Relaxed structures: P-6m2 InSe(0001) on P42/nmc ZrO2(101)

3 cells of InSe(0001) on 2 of ZrO2(101), with [1-100] along [010]; the film is strained by +4.7% and +3.1% in the plane and −2.8% along its normal. The learned potential PET-MAD placed the film on the substrate, for up to three pairs of terminations. DFT then relaxed up to 6 Å on each side of the interface, with the rest of the substrate held and the rest of the film rigid, and the same atoms of each slab alone.

The interface (24 In, 56 O, 24 Se and 28 Zr atoms), relaxed in r2SCAN+rVV10:
132
Lattice="-7.1917 0 0 -3.5958 -6.3232 0 0 0 67.2" pbc="T T F"
O -5.413 -0.567 7.644
O -1.818 -0.567 7.644
O -7.19 -4.065 7.86
O -3.594 -4.065 7.86
Zr -8.994 -5.008 8.474
Zr -5.399 -5.008 8.474
Zr -7.173 -1.747 8.59
Zr -3.577 -1.747 8.59
O -5.387 -2.622 9.163
O -1.791 -2.622 9.163
O -7.2 -6.211 9.422
O -3.604 -6.211 9.422
O -8.995 -4.787 10.558
O -5.399 -4.787 10.558
O -7.187 -2.025 10.826
O -3.591 -2.025 10.826
Zr -5.392 -2.908 11.419
Zr -1.796 -2.908 11.419
Zr -7.19 -6.034 11.473
Zr -3.594 -6.034 11.473
O -5.393 -0.58 12.045
O -1.797 -0.58 12.045
O -7.193 -4.152 12.325
O -3.597 -4.152 12.325
O -5.394 -2.713 13.508
O -1.798 -2.713 13.508
O -7.192 -6.301 13.803
O -3.596 -6.301 13.803
Zr -7.192 -3.995 14.395
Zr -3.596 -3.995 14.395
Zr -5.394 -0.834 14.395
Zr -1.798 -0.834 14.395
O -8.99 -4.852 14.987
O -5.394 -4.852 14.987
O -7.192 -2.117 15.282
O -3.596 -2.117 15.282
O -5.394 -0.668 16.466
O -1.798 -0.668 16.466
O -7.192 -4.256 16.761
O -3.596 -4.256 16.761
Zr -8.99 -5.112 17.353
Zr -5.394 -5.112 17.353
Zr -7.192 -1.951 17.353
Zr -3.596 -1.951 17.353
O -5.394 -2.807 17.945
O -1.798 -2.807 17.945
O -7.192 -0.072 18.24
O -3.596 -0.072 18.24
O -8.99 -4.946 19.424
O -5.394 -4.946 19.424
O -7.192 -2.211 19.718
O -3.596 -2.211 19.718
Zr -7.192 -6.229 20.311
Zr -3.596 -6.229 20.311
Zr -5.394 -3.067 20.311
Zr -1.798 -3.067 20.311
O -5.394 -0.762 20.903
O -1.798 -0.762 20.903
O -7.192 -4.35 21.197
O -3.596 -4.35 21.197
O -5.396 -2.914 22.382
O -1.841 -2.907 22.388
O -3.598 -0.175 22.667
O -7.171 -0.133 22.665
Zr -1.775 -1.013 23.211
Zr -7.134 -4.153 23.273
Zr -3.581 -4.176 23.295
Zr -5.391 -1.03 23.272
O -5.377 -5.072 23.854
O -8.937 -5.01 23.907
O -7.199 -2.265 24.106
O -3.7 -2.301 24.191
O -1.84 -0.902 25.251
O -5.527 -0.8 25.335
O -3.584 -4.52 25.584
O -7.104 -4.361 25.556
Zr -8.842 -5.204 26.099
Zr -5.329 -5.422 26.18
Zr -7.19 -2.061 26.204
Zr -3.624 -2.075 26.239
O -1.806 -3.077 26.786
O -5.373 -2.913 26.885
O -3.635 -0.151 27.015
O -0.339 -0.305 27.186
Se -5.812 -4.279 29.758
Se -2.216 -2.159 29.805
Se -5.781 -0.024 29.765
In -4.624 -2.151 30.94
In -1.008 -0.044 30.919
In -8.208 -4.273 30.968
In -4.626 -2.154 33.737
In -1.02 -0.043 33.721
In -8.212 -4.257 33.752
Se -5.806 -4.259 34.907
Se -2.21 -2.152 34.907
Se -5.806 -0.044 34.907
Se -8.208 -4.255 37.968
Se -4.612 -2.147 37.968
Se -1.017 -0.039 37.968
In -3.425 -4.255 39.148
In -7.021 -2.147 39.148
In -3.425 -0.039 39.148
In -3.426 -4.259 41.941
In -7.021 -2.151 41.941
In -3.425 -0.044 41.941
Se -8.209 -4.258 43.121
Se -4.613 -2.15 43.121
Se -1.018 -0.043 43.121
Se -5.804 -4.257 46.179
Se -2.208 -2.149 46.179
Se -5.804 -0.042 46.179
In -8.213 -4.257 47.359
In -4.617 -2.149 47.359
In -1.021 -0.041 47.359
In -8.214 -4.26 50.152
In -4.618 -2.152 50.152
In -1.022 -0.045 50.152
Se -5.806 -4.259 51.331
Se -2.21 -2.152 51.331
Se -5.806 -0.044 51.331
Se -8.208 -4.255 54.392
Se -4.612 -2.147 54.392
Se -1.017 -0.039 54.392
In -3.425 -4.255 55.572
In -7.021 -2.147 55.572
In -3.425 -0.039 55.572
In -3.422 -4.257 58.372
In -7.018 -2.149 58.372
In -3.422 -0.042 58.372
Se -8.205 -4.257 59.553
Se -4.609 -2.149 59.553
Se -1.013 -0.041 59.553

The strained slab of P-6m2 InSe(0001) alone (24 In and 24 Se atoms), relaxed in r2SCAN+rVV10:
48
Lattice="-7.1917 0 0 -3.5958 -6.3232 0 0 0 43.2" pbc="T T F"
Se -5.809 -4.256 6.699
Se -2.215 -2.148 6.699
Se -5.81 -0.04 6.699
In -8.219 -4.254 7.879
In -4.624 -2.147 7.88
In -1.026 -0.04 7.88
In -8.223 -4.252 10.681
In -4.626 -2.145 10.681
In -1.031 -0.037 10.682
Se -5.813 -4.252 11.856
Se -2.217 -2.145 11.856
Se -5.813 -0.037 11.856
Se -8.216 -4.248 14.917
Se -4.62 -2.14 14.917
Se -1.024 -0.033 14.917
In -3.433 -4.248 16.097
In -7.029 -2.14 16.097
In -3.433 -0.032 16.097
In -3.433 -4.252 18.89
In -7.029 -2.145 18.89
In -3.433 -0.037 18.89
Se -8.217 -4.251 20.07
Se -4.621 -2.143 20.07
Se -1.025 -0.036 20.07
Se -5.811 -4.25 23.128
Se -2.215 -2.143 23.128
Se -5.811 -0.035 23.128
In -8.221 -4.25 24.308
In -4.625 -2.142 24.308
In -1.029 -0.034 24.308
In -8.222 -4.253 27.101
In -4.626 -2.146 27.101
In -1.03 -0.038 27.101
Se -5.813 -4.252 28.28
Se -2.217 -2.145 28.28
Se -5.813 -0.037 28.28
Se -8.216 -4.248 31.341
Se -4.62 -2.14 31.341
Se -1.024 -0.033 31.341
In -3.433 -4.248 32.521
In -7.029 -2.14 32.521
In -3.433 -0.032 32.521
In -3.43 -4.25 35.32
In -7.025 -2.142 35.32
In -3.43 -0.035 35.32
Se -8.213 -4.25 36.502
Se -4.617 -2.142 36.502
Se -1.021 -0.034 36.502
